Relaxed point defects in Fe3Pd13 (Amm2)

Each is one defect in a periodic cell, named by the atoms that it adds and removes. Nearby atoms may have rearranged, and its site needn't be the most stable one. Unless it was free, the lattice is the bulk crystal's, which may come from another functional.

One Fe vacancy (Fe11Pd52, net moment 55.3 μB), relaxed in r2SCAN:
63
Lattice="7.696 -7.6461 0 0 7.6461 -7.918 15.3919 15.2921 -15.8361" pbc="T T T"
Fe 15.392 19.111 -19.809
Pd 19.24 11.469 -19.614
Pd 17.278 13.326 -19.64
Pd 15.392 15.292 -19.631
Pd 13.506 17.258 -19.64
Pd 19.244 9.571 -17.659
Pd 15.392 13.187 -17.732
Fe 17.399 11.467 -17.612
Pd 13.562 15.292 -17.647
Pd 19.268 7.646 -15.662
Pd 13.505 9.481 -15.684
Pd 17.279 9.481 -15.684
Pd 11.544 11.469 -15.709
Pd 15.392 11.459 -15.699
Pd 13.522 13.427 -15.693
Pd 9.583 13.458 -15.684
Pd 15.392 5.939 -13.77
Pd 15.392 9.353 -13.77
Pd 19.255 5.758 -13.704
Fe 13.368 7.646 -13.652
Fe 17.415 7.646 -13.652
Pd 11.529 9.534 -13.704
Pd 9.548 11.485 -13.715
Pd 13.54 11.454 -13.715
Fe 7.696 11.473 -11.891
Pd 7.696 7.646 -11.77
Pd 11.544 3.823 -11.696
Pd 9.577 5.665 -11.73
Pd 13.506 5.68 -11.722
Pd 11.543 7.646 -11.739
Pd 5.815 9.627 -11.73
Pd 9.577 9.627 -11.73
Pd 15.392 2.089 -9.816
Pd 7.696 5.557 -9.816
Pd 5.851 7.646 -9.765
Pd 9.541 7.646 -9.765
Pd 11.54 1.925 -9.741
Fe 9.703 3.825 -9.694
Fe 13.385 3.821 -9.694
Pd 11.548 5.721 -9.741
Fe 7.696 7.646 -7.935
Pd 5.826 1.865 -7.775
Pd 9.566 1.865 -7.775
Pd 3.848 3.823 -7.791
Pd 7.696 3.833 -7.78
Pd 1.87 5.781 -7.775
Pd 5.809 5.812 -7.766
Pd 11.516 0 -7.744
Pd 7.696 -1.755 -5.862
Pd 7.696 1.755 -5.862
Pd 11.529 -1.888 -5.786
Fe 5.723 0 -5.768
Fe 9.669 0 -5.768
Pd 3.863 1.888 -5.786
Pd 1.852 3.808 -5.797
Pd 5.844 3.838 -5.797
Pd 5.815 -1.981 -3.811
Pd 3.849 0 -3.821
Pd 1.886 1.966 -3.804
Pd 7.696 -5.541 -1.896
Fe 5.689 -3.821 -1.776
Pd 3.844 -1.925 -1.823
Pd 1.83 0 -1.811

One Pd vacancy (Fe12Pd51, net moment 57.8 μB), relaxed in r2SCAN:
63
Lattice="7.696 -7.6461 0 0 7.6461 -7.918 15.3919 15.2921 -15.8361" pbc="T T T"
Fe 20.983 15.292 -21.605
Pd 15.392 15.292 -19.662
Pd 19.24 11.469 -19.605
Pd 17.265 13.303 -19.641
Pd 13.519 17.281 -19.641
Pd 19.218 9.56 -17.662
Pd 15.392 13.198 -17.724
Pd 13.54 15.292 -17.672
Fe 17.411 11.48 -17.619
Fe 15.392 15.292 -15.862
Pd 19.202 7.646 -15.667
Pd 13.528 9.5 -15.704
Pd 17.256 9.5 -15.704
Pd 11.544 11.469 -15.704
Pd 15.392 11.491 -15.685
Pd 9.56 13.438 -15.704
Pd 13.512 13.46 -15.665
Pd 15.392 5.909 -13.775
Pd 15.392 9.383 -13.775
Pd 19.209 5.736 -13.699
Fe 13.397 7.646 -13.66
Fe 17.387 7.646 -13.66
Pd 11.575 9.556 -13.699
Pd 9.52 11.431 -13.704
Pd 13.568 11.507 -13.704
Fe 7.696 11.436 -11.896
Pd 11.544 3.823 -11.687
Pd 9.555 5.74 -11.748
Pd 13.519 5.657 -11.723
Pd 11.56 7.646 -11.74
Pd 5.837 9.552 -11.748
Pd 9.555 9.552 -11.748
Pd 15.392 2.149 -9.836
Pd 7.696 5.497 -9.836
Pd 5.955 7.646 -9.822
Pd 9.437 7.646 -9.822
Pd 11.565 1.914 -9.744
Fe 9.715 3.813 -9.701
Fe 13.372 3.833 -9.701
Pd 11.522 5.732 -9.744
Fe 7.696 7.646 -7.933
Pd 3.848 3.823 -7.786
Pd 7.696 3.801 -7.767
Pd 5.832 5.792 -7.786
Pd 11.581 0 -7.749
Pd 5.816 1.832 -7.747
Pd 9.575 1.832 -7.747
Pd 1.879 5.814 -7.747
Pd 11.575 -1.91 -5.781
Pd 7.696 -1.537 -5.778
Fe 9.801 0 -5.769
Pd 7.696 1.537 -5.778
Pd 3.817 1.91 -5.781
Pd 5.872 3.785 -5.786
Pd 1.824 3.861 -5.786
Fe 7.696 -3.79 -3.978
Pd 5.837 -1.906 -3.83
Pd 3.832 0 -3.822
Pd 1.873 1.989 -3.805
Pd 7.696 -5.552 -1.888
Fe 5.676 -3.833 -1.783
Pd 3.869 -1.914 -1.826
Pd 1.851 0 -1.836
